Relaxed point defects in Ga4Mg5Li2Te12 (I-4)

Each is one defect in a periodic cell, named by the atoms that it adds and removes. Nearby atoms may have rearranged, and its site needn't be the most stable one. Unless it was free, the lattice is the bulk crystal's, which may come from another functional.

Li in place of one Te atom (Ga16Li9Mg20Te47, charge -3), relaxed in r2SCAN:
92
Lattice="-12.5994 0 0 -6.2997 -12.5994 0 3.1499 3.1499 18.5874" pbc="T T T"
Ga -12.648 -12.545 0.042
Ga -6.295 -6.284 0.015
Ga -12.567 -0.039 0.147
Te -11.044 -4.711 1.219
Te -17.328 -10.834 1.343
Te -11.125 -10.814 1.328
Te -7.819 -8.011 1.303
Te -14.129 -8.004 1.362
Te -4.78 -4.606 1.38
Te -7.885 -1.615 1.417
Te -1.279 -1.685 1.679
Mg -9.405 -6.253 2.818
Mg -3.191 0.037 2.757
Ga -6.308 -9.44 2.957
Mg -3.215 -6.387 2.988
Ga -6.309 -3.107 2.954
Ga -12.572 -9.335 3.051
Mg -9.312 0.267 3.06
Ga -11.956 -3.455 3.564
Te -7.93 -10.917 4.428
Te -4.746 -1.604 4.448
Li -0.573 -0.893 4.404
Te -11.034 -7.779 4.51
Te -7.902 -4.533 4.47
Te -4.813 -8.058 4.568
Te -14.25 -4.807 4.569
Te -14.034 -10.745 4.66
Te -10.682 -0.52 5.307
Li -6.323 -6.234 6.015
Li -6.275 -0.014 6.082
Mg -9.45 -9.361 6.162
Li -12.767 -6.398 6.196
Mg -3.192 -3.217 6.159
Mg -9.433 -2.856 6.189
Mg -16.436 -10.021 6.605
Li 0.615 0.422 7.49
Te -11.032 -4.726 7.645
Te -1.585 -1.398 7.632
Te -10.972 -11.079 7.735
Te -14.407 -8.048 7.697
Te -7.927 -7.656 7.712
Te -4.672 -4.881 7.805
Te -7.624 -1.583 7.812
Mg -5.985 -9.47 8.788
Ga -9.465 0.302 8.886
Ga -9.471 -6.183 9.223
Ga -3.125 -6.44 9.282
Mg -12.611 -3.1 9.296
Ga -3.089 0.077 9.268
Mg -12.647 -9.461 9.354
Mg -6.18 -3.181 9.418
Te -1.509 1.64 10.674
Te -4.666 -7.909 10.836
Te -10.908 -7.776 10.811
Te -1.676 -4.809 10.804
Te -10.924 -1.482 10.752
Te -7.986 -4.751 10.912
Te -4.477 -1.48 10.912
Te -7.922 1.534 10.94
Mg 0.022 -0.002 12.342
Li -9.384 -9.464 12.374
Mg -6.309 -6.356 12.423
Mg -12.591 -6.29 12.433
Li -9.505 -3.053 12.438
Mg -6.239 0.043 12.446
Li -15.729 -9.468 12.494
Li -3.09 -3.198 12.513
Te -7.795 -8.007 14.11
Te -14.115 -7.927 14.112
Te -4.781 -4.691 14.097
Te -11.085 -4.624 14.086
Te -7.776 -1.63 14.094
Te -1.503 -1.605 14.087
Te 1.5 1.623 14.123
Te -4.723 1.683 14.12
Mg -9.456 -6.324 15.616
Ga -6.299 -3.169 15.646
Ga -12.587 -3.103 15.643
Ga -12.605 -9.454 15.655
Ga -6.277 -9.476 15.712
Mg -3.151 -6.313 15.722
Mg -9.428 -0.005 15.694
Mg -3.111 0.025 15.704
Te -11.167 -7.886 17.233
Te -7.746 -4.764 17.181
Te -1.441 -4.644 17.24
Te -4.818 -1.617 17.224
Te -4.8 -7.96 17.308
Te -11.12 -1.627 17.265
Te -7.738 1.618 17.271
Te -1.458 1.635 17.348
Ga -9.421 -3.223 18.572

Li in place of one Te atom (Ga16Li9Mg20Te47, charge +2, atomic moments summing to 0.5 μB), relaxed in r2SCAN:
92
Lattice="-12.5994 0 0 -6.2997 -12.5994 0 3.1499 3.1499 18.5874" pbc="T T T"
Ga -6.398 -6.247 0.039
Ga -6.288 -0.046 0.044
Li -15.737 -9.366 0.085
Te -11.099 -10.879 1.302
Te -7.873 -8.026 1.258
Te -11.042 -4.573 1.294
Te -4.764 -4.595 1.277
Te -7.838 -1.779 1.294
Te -1.638 -1.783 1.412
Te -14.038 -7.844 1.499
Mg -9.469 -6.326 2.843
Ga -12.554 -3.199 2.935
Ga -6.282 -3.22 2.925
Mg -3.213 0.067 2.934
Ga -12.537 -9.461 2.994
Mg -3.174 -6.15 2.977
Mg -8.907 -0.462 3.424
Ga -7.143 -8.499 3.791
Te -4.647 -7.945 4.44
Te -7.778 -11.02 4.468
Te -11.029 -7.973 4.503
Te -7.782 -4.731 4.456
Te -14.066 -4.613 4.537
Te -11.105 -1.657 4.519
Te -4.836 -1.64 4.456
Te -14.065 -10.893 4.578
Li -12.6 -6.361 6.071
Li -6.192 -6.341 6.085
Li -6.267 -0.01 6.143
Li -0.011 0.005 6.131
Mg -9.427 -9.577 6.186
Mg -9.463 -3.256 6.166
Mg -3.167 -3.106 6.17
Mg -15.795 -9.428 6.256
Te -7.906 -7.795 7.704
Te -11.019 -4.891 7.737
Te -4.683 -4.813 7.744
Te -7.946 -1.495 7.696
Te -17.312 -11.151 7.763
Te -11.009 -11.161 7.801
Te -14.207 -7.767 7.77
Te -1.62 -1.464 7.761
Mg -12.621 -9.464 9.337
Mg -6.326 -9.453 9.316
Ga -9.45 -6.343 9.276
Ga -3.152 -6.285 9.306
Mg -12.611 -3.176 9.298
Mg -6.312 -3.148 9.295
Ga -9.466 -0.035 9.293
Ga -3.153 -0.02 9.341
Te -8.008 -4.779 10.829
Te -10.907 -7.861 10.87
Te -4.625 -7.836 10.855
Te -1.692 -4.767 10.886
Te -10.924 -1.566 10.862
Te -4.624 -1.565 10.886
Te -8.013 1.5 10.863
Te -1.694 1.53 10.894
Mg -12.601 -6.324 12.418
Mg -6.326 -6.303 12.404
Mg -6.323 -0.029 12.429
Mg 0.007 -0.013 12.434
Li -15.796 -9.487 12.473
Li -9.482 -9.478 12.513
Li -9.474 -3.197 12.48
Li -3.157 -3.17 12.526
Te -14.156 -7.972 14.07
Te -7.855 -7.941 14.079
Te -11.106 -4.683 14.107
Te -4.829 -4.669 14.092
Te -7.834 -1.695 14.072
Te -1.512 -1.655 14.104
Te -4.826 1.624 14.111
Te 1.493 1.641 14.133
Ga -12.681 -9.484 15.586
Ga -6.4 -9.472 15.604
Mg -3.223 -6.352 15.604
Ga -12.59 -3.155 15.618
Ga -6.319 -3.159 15.639
Mg -9.485 -0.102 15.624
Mg -9.447 -6.282 15.666
Mg -3.161 -0.021 15.665
Te -11.141 -8.008 17.207
Te -1.609 -4.641 17.166
Te -4.896 -1.588 17.223
Te -4.908 -7.945 17.262
Te -7.744 -4.706 17.252
Te -11.184 -1.643 17.269
Te -7.749 1.543 17.269
Te -1.467 1.594 17.259
Ga 2.725 2.655 18.156
Ga -9.405 -3.124 18.533

Li in place of one Te atom (Ga16Li9Mg20Te47, charge -2, atomic moments summing to 0.3 μB), relaxed in r2SCAN:
92
Lattice="-12.5994 0 0 -6.2997 -12.5994 0 3.1499 3.1499 18.5874" pbc="T T T"
Ga -12.639 -12.55 0.031
Ga -12.587 -6.335 0.009
Ga -6.285 -6.304 0.016
Ga -12.556 -0.046 0.15
Te -17.324 -10.831 1.341
Te -11.095 -10.821 1.304
Te -7.805 -8.007 1.348
Te -11.05 -4.671 1.255
Te -14.137 -8.01 1.356
Te -4.774 -4.66 1.426
Te -7.877 -1.628 1.4
Te -1.246 -1.686 1.717
Mg -9.389 -6.22 2.824
Mg -3.189 0.031 2.76
Ga -6.301 -3.109 2.949
Ga -6.31 -9.48 2.983
Ga -12.52 -9.308 2.995
Mg -3.217 -6.45 3.045
Mg -9.288 0.269 3.007
Ga -11.94 -3.405 3.584
Te -4.737 -1.617 4.445
Li -0.58 -0.899 4.41
Te -7.935 -10.94 4.466
Te -11.027 -7.759 4.494
Te -14.214 -4.808 4.54
Te -7.908 -4.495 4.493
Te -13.92 -10.802 4.591
Te -4.79 -8.175 4.659
Te -10.695 -0.393 5.301
Li -6.307 -6.237 5.99
Mg -9.484 -9.368 6.143
Mg -3.187 -3.246 6.116
Li -6.262 -0.065 6.094
Li -12.79 -6.428 6.186
Mg -9.492 -2.802 6.155
Mg -16.166 -10.221 6.409
Te -11.017 -4.747 7.615
Te -1.606 -1.428 7.62
Li 0.57 0.333 7.563
Te -10.994 -11.084 7.728
Te -14.466 -8.091 7.684
Te -7.923 -7.673 7.686
Te -4.707 -4.845 7.789
Te -7.757 -1.479 7.848
Ga -9.495 0.461 8.919
Mg -6.124 -9.405 8.993
Ga -3.15 -6.415 9.245
Ga -9.46 -6.184 9.219
Ga -3.117 0.058 9.24
Mg -12.652 -9.451 9.343
Mg -12.597 -3.115 9.263
Mg -6.234 -3.119 9.391
Te -10.919 -1.396 10.655
Te -1.532 1.601 10.686
Te -10.902 -7.78 10.787
Te -1.662 -4.824 10.774
Te -4.649 -7.883 10.853
Te -7.992 -4.74 10.894
Te -4.495 -1.481 10.898
Te -7.938 1.56 10.943
Li -9.393 -9.459 12.389
Mg -12.575 -6.291 12.431
Mg -6.328 -6.338 12.447
Li -9.521 -3.012 12.394
Mg 0.038 -0.013 12.365
Li -15.73 -9.453 12.533
Li -3.088 -3.21 12.495
Mg -6.248 0.036 12.452
Te -7.802 -8.006 14.124
Te -14.099 -7.917 14.115
Te -4.779 -4.69 14.103
Te -11.072 -4.603 14.069
Te -7.783 -1.637 14.085
Te -1.501 -1.619 14.08
Te 1.508 1.619 14.129
Te -4.731 1.679 14.119
Mg -9.453 -6.303 15.633
Ga -12.606 -9.454 15.664
Ga -6.278 -9.485 15.721
Mg -3.149 -6.32 15.731
Ga -6.301 -3.165 15.651
Ga -12.583 -3.108 15.65
Mg -9.417 -0.011 15.703
Mg -3.114 0.014 15.707
Te -11.167 -7.888 17.237
Te -7.749 -4.73 17.213
Te -1.427 -4.663 17.243
Te -4.821 -1.628 17.242
Te -4.802 -7.977 17.32
Te -11.131 -1.609 17.273
Te -7.728 1.608 17.281
Te -1.452 1.619 17.355

Mg in place of one Te atom (Ga16Li8Mg21Te47, charge +2), relaxed in r2SCAN:
92
Lattice="-12.5994 0 0 -6.2997 -12.5994 0 3.1499 3.1499 18.5874" pbc="T T T"
Ga -12.601 -0.009 0.011
Te -11.095 -10.874 1.338
Te -7.903 -8.041 1.336
Te -14.12 -7.925 1.292
Te -11.06 -4.566 1.257
Te -7.854 -1.725 1.27
Te -17.423 -10.912 1.387
Te -1.504 -1.737 1.405
Te -4.948 -4.873 1.515
Mg -14.75 -5.148 1.666
Mg -9.596 -6.342 2.786
Mg -9.446 0.013 2.822
Ga -12.599 -9.366 2.909
Ga -6.317 -3.027 2.918
Mg -3.156 0.033 2.892
Ga -12.472 -3.081 2.998
Mg -6.106 -6.803 3.164
Ga -6.008 -9.439 3.324
Te -14.089 -4.648 4.347
Te -14.173 -10.886 4.403
Te -7.778 -4.763 4.407
Te -7.8 -11.035 4.513
Te -11.085 -7.94 4.503
Te -10.921 -1.657 4.52
Te -4.824 -1.599 4.489
Li -12.623 -6.289 6.007
Mg -9.465 -9.543 6.128
Mg -3.103 -3.133 6.064
Li 0.014 -0.082 6.058
Li -6.377 0.045 6.054
Mg -9.427 -3.234 6.25
Mg -15.469 -9.704 6.483
Li -6.59 -5.989 6.56
Te -11.016 -11.17 7.75
Te -4.577 -4.804 7.75
Te -1.604 -1.505 7.733
Te -17.312 -11.212 7.768
Te -7.961 -7.877 7.779
Te -14.15 -7.736 7.778
Te -10.996 -4.906 7.751
Te -7.881 -1.51 7.751
Ga -9.467 -6.36 9.349
Mg -12.601 -3.184 9.305
Mg -6.247 -3.167 9.347
Ga -9.44 -0.076 9.346
Ga -3.153 -0.039 9.3
Mg -12.56 -9.476 9.364
Mg -6.297 -9.5 9.353
Ga -3.13 -6.322 9.365
Te -10.903 -7.871 10.941
Te -4.609 -7.869 10.878
Te -7.964 -4.809 10.858
Te -1.656 -4.79 10.901
Te -10.921 -1.594 10.891
Te -4.598 -1.55 10.907
Te -7.99 1.502 10.875
Te -1.68 1.478 10.883
Li -15.757 -9.494 12.535
Li -9.438 -9.522 12.544
Mg -6.309 -6.353 12.481
Mg -12.597 -6.326 12.514
Li -9.451 -3.211 12.513
Li -3.116 -3.169 12.528
Mg -6.306 -0.02 12.487
Mg 0.013 -0.04 12.49
Te -14.126 -7.988 14.125
Te -7.812 -8.015 14.134
Te -4.762 -4.681 14.078
Te -7.86 -1.667 14.11
Te -4.803 1.636 14.144
Te -11.095 -4.662 14.162
Te -1.515 -1.667 14.159
Te 1.512 1.616 14.153
Ga -6.29 -3.167 15.578
Ga -6.297 -9.487 15.703
Ga -12.602 -9.449 15.687
Mg -9.448 -6.351 15.685
Mg -3.186 -6.367 15.679
Ga -12.661 -3.21 15.692
Mg -9.42 0.025 15.722
Mg -3.134 0.021 15.7
Te -7.624 -4.781 17.189
Te -4.907 -1.593 17.199
Te -11.168 -7.907 17.284
Te -4.874 -7.944 17.301
Te -1.481 -4.759 17.289
Te -11.1 -1.709 17.305
Te -7.736 1.612 17.295
Te -1.439 1.58 17.33
Ga -3.332 -3.271 18.392
Ga -9.297 -3.29 18.491
Ga -9.449 -9.431 18.576

Mg in place of one Te atom (Ga16Li8Mg21Te47, charge +4), loosely relaxed in r2SCAN:
92
Lattice="-12.5994 0 0 -6.2997 -12.5994 0 3.1499 3.1499 18.5874" pbc="T T T"
Ga -6.384 -6.241 0.113
Ga -6.206 -0.099 0.097
Te -11.05 -10.866 1.296
Te -7.903 -8.051 1.329
Te -11.037 -4.564 1.277
Te -4.742 -4.591 1.303
Te -7.813 -1.814 1.282
Te -1.614 -1.757 1.416
Te -13.972 -7.795 1.587
Mg -9.517 -6.269 2.915
Ga -12.564 -3.217 2.936
Mg -3.195 0.053 2.932
Ga -12.483 -9.536 3.043
Mg -3.201 -6.133 3.019
Ga -6.273 -3.21 2.961
Ga -6.702 -8.937 3.413
Mg -8.954 -0.482 3.384
Te -7.787 -10.954 4.541
Te -11.059 -7.948 4.525
Te -7.837 -4.675 4.473
Te -14.082 -4.618 4.541
Te -11.149 -1.66 4.517
Te -4.819 -1.625 4.467
Te -14.114 -10.885 4.568
Te -4.741 -7.859 4.597
Li -12.63 -6.335 6.116
Li -6.297 0.007 6.15
Li -6.348 -6.218 6.184
Mg -9.505 -3.211 6.212
Mg -3.175 -3.098 6.19
Li 0.023 -0.005 6.165
Mg -15.8 -9.475 6.329
Mg -9.476 -9.466 6.275
Te -4.691 -4.807 7.74
Te -7.956 -1.474 7.704
Te -1.629 -1.438 7.744
Te -17.337 -11.168 7.806
Te -11.016 -11.157 7.779
Te -14.229 -7.756 7.762
Te -7.919 -7.756 7.755
Te -11.042 -4.88 7.752
Mg -12.631 -9.461 9.328
Mg -6.344 -9.451 9.345
Ga -9.478 -6.307 9.313
Ga -3.176 -6.285 9.308
Mg -12.633 -3.152 9.298
Mg -6.332 -3.138 9.288
Ga -9.465 -0.045 9.324
Ga -3.162 -0.009 9.336
Te -8.017 -4.755 10.849
Te -10.928 -7.856 10.872
Te -4.633 -7.831 10.86
Te -1.718 -4.753 10.869
Te -10.936 -1.572 10.877
Te -4.63 -1.563 10.867
Te -8.008 1.502 10.869
Te -1.716 1.526 10.904
Li -15.823 -9.508 12.44
Mg -12.625 -6.306 12.384
Mg -6.331 -6.297 12.388
Mg -6.332 -0.049 12.413
Mg -0.012 -0.02 12.424
Li -9.515 -9.485 12.499
Li -9.472 -3.179 12.49
Li -3.187 -3.175 12.493
Te -14.171 -7.982 14.031
Te -7.836 -7.981 14.051
Te -11.108 -4.702 14.112
Te -4.829 -4.68 14.096
Te -7.822 -1.698 14.109
Te -1.545 -1.665 14.104
Te -4.825 1.589 14.112
Te 1.496 1.619 14.123
Ga -12.755 -9.555 15.509
Ga -6.381 -9.499 15.585
Mg -3.28 -6.432 15.554
Mg -9.365 -6.279 15.595
Ga -6.315 -3.189 15.64
Ga -12.54 -3.093 15.558
Mg -9.481 -0.088 15.622
Mg -3.179 -0.04 15.692
Te -11.037 -8.113 17.094
Te -1.676 -4.619 17.09
Te -1.443 1.57 17.248
Te -4.922 -7.954 17.263
Te -7.733 -4.728 17.28
Te -4.885 -1.652 17.264
Te -11.202 -1.616 17.286
Te -7.734 1.535 17.282
Ga 2.753 2.677 18.156
Mg -12.291 -6.037 18.348
Ga -9.382 -3.08 18.474

Mg in place of one Te atom (Ga16Li8Mg21Te47, charge -2), relaxed in r2SCAN:
92
Lattice="-12.5994 0 0 -6.2997 -12.5994 0 3.1499 3.1499 18.5874" pbc="T T T"
Ga -12.655 -6.337 0.074
Ga -6.443 -6.322 0.091
Ga -6.38 -0.063 0.069
Ga -18.373 -12.238 0.156
Mg -16.468 -10.267 0.799
Te -1.313 -1.513 1.202
Te -11.136 -10.924 1.337
Te -4.767 -4.668 1.327
Te -11.104 -4.591 1.345
Te -14.248 -8.097 1.424
Te -7.952 -7.93 1.399
Te -7.892 -1.73 1.412
Ga -5.876 -9.455 2.555
Mg -9.47 0.254 2.748
Mg -3.002 0.034 2.817
Mg -9.482 -6.241 2.93
Ga -6.271 -3.162 2.904
Ga -12.609 -3.024 2.867
Ga -12.639 -9.534 3.009
Mg -3.193 -6.297 3.026
Te -7.648 -10.882 4.29
Te -14.052 -4.606 4.447
Te -4.721 -1.608 4.398
Te -11.06 -1.516 4.4
Te -11.117 -7.948 4.486
Te -7.799 -4.622 4.514
Te -14.062 -11 4.645
Te -4.828 -7.823 4.61
Mg -9.349 -9.517 5.972
Li -0.047 0.052 5.99
Mg -15.767 -9.372 6.115
Li -12.618 -6.292 6.061
Li -6.326 -6.237 6.149
Mg -9.478 -3.058 6.059
Mg -3.136 -3.133 6.083
Li -6.224 -0.083 6.104
Te -17.296 -11.114 7.713
Te -10.936 -11.12 7.689
Te -7.942 -7.8 7.713
Te -10.98 -4.797 7.682
Te -1.595 -1.47 7.711
Te -14.211 -7.751 7.764
Te -4.675 -4.769 7.754
Te -7.933 -1.47 7.756
Ga -9.48 -6.312 9.246
Mg -12.6 -9.484 9.262
Mg -6.306 -9.451 9.292
Ga -3.157 -6.275 9.304
Mg -12.602 -3.157 9.278
Mg -6.322 -3.143 9.326
Ga -9.485 0.018 9.29
Ga -3.136 0.003 9.276
Te -10.959 -7.831 10.834
Te -8.021 -4.785 10.848
Te -4.649 -7.811 10.864
Te -1.68 -4.751 10.885
Te -10.945 -1.539 10.866
Te -4.623 -1.529 10.863
Te -7.998 1.529 10.864
Te -1.65 1.5 10.875
Li -9.468 -9.46 12.427
Li -15.825 -9.489 12.521
Mg -12.649 -6.346 12.483
Mg -6.363 -6.313 12.483
Li -9.504 -3.191 12.51
Li -3.188 -3.167 12.537
Mg -0.038 -0.068 12.535
Mg -6.347 -0.048 12.471
Te -4.766 1.619 14.019
Te -14.165 -7.998 14.108
Te -7.911 -7.97 14.072
Te -11.138 -4.688 14.141
Te -4.838 -4.667 14.12
Te -7.881 -1.697 14.107
Te 1.432 1.627 14.144
Te -1.545 -1.742 14.201
Ga -12.659 -9.597 15.607
Ga -6.372 -9.409 15.719
Mg -3.306 -6.428 15.701
Mg -9.484 -6.325 15.7
Ga -6.357 -3.168 15.701
Mg -9.5 -0.007 15.715
Mg -3.208 -0.017 15.696
Ga -12.628 -3.253 15.784
Te -11.232 -7.987 17.223
Te -7.702 1.488 17.189
Te -4.882 -7.999 17.289
Te -1.603 -4.826 17.337
Te -7.815 -4.716 17.284
Te -11.21 -1.651 17.317
Te -4.9 -1.61 17.261
Te -1.539 1.591 17.27

Mg in place of one Te atom (Ga16Li8Mg21Te47, charge -4), loosely relaxed in r2SCAN:
92
Lattice="-12.5994 0 0 -6.2997 -12.5994 0 3.1499 3.1499 18.5874" pbc="T T T"
Ga -12.582 -6.257 0.029
Ga -6.354 -0.021 0.011
Ga -18.357 -12.273 0.232
Te -11.076 -10.89 1.238
Te -1.391 -1.674 1.211
Te -7.828 -7.935 1.292
Te -11.047 -4.536 1.32
Te -14.104 -7.928 1.378
Te -4.803 -4.799 1.438
Te -7.886 -1.618 1.47
Te -17.294 -10.163 2.549
Mg -3.156 -0.125 2.655
Mg -9.421 -6.257 2.786
Ga -12.519 -9.426 2.913
Ga -6.314 -3.188 2.947
Ga -12.554 -3 2.893
Mg -5.74 -7.362 3.076
Mg -9.338 0.304 3.162
Mg -2.953 -6.341 3.313
Te -11.015 -7.863 4.419
Te -4.759 -1.668 4.403
Te -7.68 -4.84 4.503
Te -10.954 -1.613 4.487
Te -8.234 -11.317 4.646
Te -13.907 -4.525 4.567
Te -13.863 -10.758 4.698
Ga -6.373 -9.38 4.693
Mg -16.034 -8.851 4.997
Li -6.063 -6.723 6.008
Li -0.03 -0.028 6.041
Li -12.579 -6.366 6.132
Mg -9.343 -3.207 6.134
Mg -3.126 -3.138 6.133
Li -6.242 -0.112 6.134
Mg -9.625 -9.541 6.163
Te -4.93 -10.423 6.85
Te -14.308 -7.871 7.603
Te -8.059 -7.754 7.668
Te -4.684 -4.895 7.658
Te -11.02 -4.792 7.725
Te -7.92 -1.513 7.704
Te -1.579 -1.519 7.799
Te -11.079 -11.165 7.869
Mg -6.28 -9.421 9.039
Ga -9.87 0.22 9.091
Ga -3.116 -6.386 9.199
Mg -6.308 -3.146 9.186
Mg -12.768 -9.457 9.347
Ga -9.504 -6.269 9.272
Ga -3.123 -0.005 9.311
Mg -12.606 -3.19 9.427
Te -4.648 -7.905 10.775
Te -10.953 -7.836 10.823
Te -7.939 -4.801 10.813
Te -4.599 -1.578 10.844
Te -1.52 1.513 10.763
Te -1.723 -4.869 10.87
Te -7.999 1.521 10.929
Te -10.957 -1.73 11.018
Li -9.347 -9.44 12.346
Mg -6.286 -6.353 12.419
Mg -6.286 0.028 12.396
Li -15.75 -9.478 12.505
Mg -12.62 -6.362 12.483
Li -9.467 -3.32 12.525
Li -3.147 -3.192 12.496
Mg 0.029 -0.113 12.466
Te -7.824 -1.708 13.984
Te -4.665 1.67 13.966
Te -14.125 -7.989 14.133
Te -7.853 -7.948 14.084
Te -4.791 -4.678 14.098
Te -1.546 -1.694 14.146
Te 1.457 1.633 14.115
Te -11.103 -4.747 14.177
Ga -12.586 -9.603 15.595
Ga -6.333 -3.128 15.606
Mg -9.412 -0.012 15.609
Mg -3.144 0.048 15.642
Ga -6.29 -9.399 15.699
Mg -3.212 -6.383 15.716
Ga -12.604 -3.195 15.696
Mg -9.456 -6.363 15.764
Te -7.594 1.392 17.103
Te -7.75 -4.654 17.25
Te -11.146 -1.612 17.232
Te -4.891 -1.521 17.177
Te -11.228 -7.986 17.258
Te -4.839 -7.965 17.271
Te -1.498 -4.719 17.267
Te -1.481 1.605 17.284
Ga -3.277 -3.149 18.447

Mg in place of one Te atom (Ga16Li8Mg21Te47, charge +3, atomic moments summing to 0.5 μB), relaxed in r2SCAN:
92
Lattice="-12.5994 0 0 -6.2997 -12.5994 0 3.1499 3.1499 18.5874" pbc="T T T"
Te -17.399 -10.897 1.303
Te -11.097 -10.88 1.343
Te -7.983 -8.012 1.265
Te -14.102 -7.946 1.284
Te -11.063 -4.559 1.255
Te -7.861 -1.715 1.276
Te -1.499 -1.716 1.401
Te -4.946 -4.874 1.518
Mg -14.735 -5.19 1.676
Mg -9.445 0.02 2.848
Ga -6.393 -9.584 2.908
Ga -12.601 -9.383 2.92
Mg -9.667 -6.301 2.855
Ga -6.332 -3.017 2.927
Mg -3.194 0.003 2.883
Ga -12.475 -3.071 2.993
Mg -6.208 -6.752 3.109
Te -14.086 -4.638 4.338
Te -14.179 -10.886 4.415
Te -7.79 -4.764 4.414
Te -7.817 -11.028 4.529
Te -11.103 -7.95 4.524
Te -10.918 -1.66 4.516
Te -4.824 -1.619 4.504
Li -12.638 -6.277 6.015
Mg -3.093 -3.145 6.089
Li 0.057 -0.082 6.068
Li -6.374 0.04 6.054
Mg -9.49 -9.511 6.176
Mg -9.447 -3.214 6.291
Mg -15.377 -9.76 6.589
Li -6.627 -5.938 6.619
Te -1.594 -1.487 7.721
Te -17.303 -11.216 7.79
Te -11.018 -11.177 7.755
Te -7.947 -7.878 7.794
Te -14.12 -7.721 7.81
Te -11 -4.918 7.756
Te -4.562 -4.813 7.763
Te -7.871 -1.505 7.759
Mg -12.6 -3.182 9.303
Ga -3.144 -0.037 9.308
Mg -12.539 -9.47 9.39
Mg -6.282 -9.5 9.375
Ga -9.462 -6.358 9.363
Ga -3.121 -6.325 9.393
Mg -6.233 -3.165 9.351
Ga -9.439 -0.09 9.365
Te -4.603 -7.868 10.9
Te -7.956 -4.803 10.857
Te -1.646 -4.779 10.909
Te -10.918 -1.609 10.901
Te -4.589 -1.545 10.909
Te -7.987 1.499 10.876
Te -1.674 1.478 10.888
Te -10.886 -7.865 10.961
Li -15.749 -9.503 12.539
Li -9.418 -9.518 12.549
Mg -12.584 -6.314 12.52
Mg -6.307 -6.343 12.483
Li -9.443 -3.222 12.521
Li -3.105 -3.153 12.523
Mg -6.303 -0.02 12.483
Mg 0.02 -0.044 12.488
Te -14.113 -7.991 14.123
Te -7.805 -8.008 14.143
Te -4.75 -4.668 14.073
Te -7.856 -1.668 14.117
Te -4.793 1.634 14.139
Te -11.066 -4.674 14.188
Te -1.502 -1.671 14.168
Te 1.517 1.61 14.161
Ga -6.276 -3.16 15.566
Ga -6.303 -9.498 15.693
Ga -12.586 -9.45 15.673
Mg -9.435 -6.37 15.712
Mg -3.176 -6.366 15.652
Ga -12.629 -3.2 15.684
Mg -9.417 0.02 15.724
Mg -3.118 0.035 15.69
Te -7.598 -4.775 17.2
Te -4.905 -1.576 17.2
Te -11.173 -7.911 17.298
Te -4.866 -7.943 17.277
Te -1.461 -4.762 17.276
Te -11.094 -1.707 17.325
Te -7.714 1.605 17.289
Te -1.428 1.573 17.34
Ga -3.265 -3.22 18.326
Ga -9.29 -3.292 18.489
Ga -9.465 3.114 18.54
Ga -9.444 -9.439 18.569

Mg in place of one Te atom (Ga16Li8Mg21Te47, charge -1, atomic moments summing to 0.3 μB), relaxed in r2SCAN:
92
Lattice="-12.5994 0 0 -6.2997 -12.5994 0 3.1499 3.1499 18.5874" pbc="T T T"
Ga -12.657 -6.356 0.031
Ga -18.384 -12.307 0.117
Ga -6.434 -6.307 0.088
Ga -6.362 -0.048 0.068
Mg -16.583 -10.201 0.701
Te -1.319 -1.543 1.192
Te -11.124 -10.914 1.335
Te -4.783 -4.626 1.325
Te -14.235 -8.046 1.444
Te -7.86 -7.981 1.413
Te -11.122 -4.661 1.352
Te -7.88 -1.743 1.367
Ga -5.794 -9.414 2.643
Mg -2.985 0.035 2.812
Mg -9.495 0.135 2.752
Mg -9.46 -6.306 2.93
Ga -12.619 -3.061 2.86
Ga -6.281 -3.146 2.928
Ga -12.632 -9.524 2.996
Mg -3.203 -6.246 3.031
Te -7.613 -10.871 4.272
Te -4.732 -1.586 4.401
Te -11.08 -1.543 4.395
Te -14.147 -10.996 4.549
Te -11.12 -7.975 4.503
Te -14.059 -4.595 4.466
Te -7.813 -4.625 4.497
Te -4.818 -7.778 4.643
Mg -9.322 -9.526 5.983
Li -0.047 0.053 5.996
Mg -15.771 -9.37 6.136
Li -12.618 -6.293 6.065
Mg -9.476 -3.069 6.074
Mg -3.153 -3.118 6.099
Li -6.264 -0.038 6.076
Li -6.347 -6.21 6.17
Te -17.296 -11.118 7.712
Te -10.932 -11.116 7.681
Te -7.939 -7.795 7.716
Te -10.987 -4.8 7.686
Te -7.928 -1.463 7.745
Te -1.604 -1.459 7.715
Te -14.205 -7.751 7.77
Te -4.674 -4.769 7.764
Ga -9.48 -6.309 9.249
Mg -12.586 -9.478 9.27
Mg -6.308 -9.454 9.292
Ga -3.161 -6.283 9.312
Mg -12.61 -3.155 9.282
Mg -6.323 -3.138 9.325
Ga -9.479 0.016 9.289
Ga -3.149 0.002 9.279
Te -10.945 -7.828 10.843
Te -8.021 -4.785 10.845
Te -4.652 -7.818 10.872
Te -1.683 -4.756 10.886
Te -10.945 -1.537 10.864
Te -4.625 -1.524 10.867
Te -7.991 1.531 10.858
Te -1.669 1.505 10.872
Li -15.813 -9.491 12.516
Li -9.451 -9.443 12.453
Mg -12.649 -6.351 12.476
Mg -6.373 -6.318 12.482
Li -9.504 -3.192 12.501
Li -3.189 -3.167 12.533
Mg -0.041 -0.059 12.516
Mg -6.342 -0.032 12.474
Te -4.764 1.636 14.036
Te -14.161 -8.001 14.116
Te -7.889 -7.968 14.128
Te -11.127 -4.701 14.139
Te -4.852 -4.66 14.117
Te -7.879 -1.697 14.101
Te 1.441 1.623 14.142
Te -1.542 -1.734 14.193
Ga -12.668 -9.597 15.619
Ga -6.332 -9.421 15.728
Mg -3.305 -6.414 15.676
Mg -9.498 -6.329 15.73
Ga -12.617 -3.249 15.746
Ga -6.365 -3.165 15.693
Mg -9.508 -0.028 15.703
Mg -3.2 -0.013 15.698
Te -7.705 1.46 17.188
Te -11.266 -7.983 17.272
Te -4.85 -7.992 17.306
Te -1.604 -4.799 17.31
Te -7.797 -4.733 17.297
Te -11.215 -1.669 17.314
Te -4.901 -1.617 17.258
Te -1.527 1.61 17.274
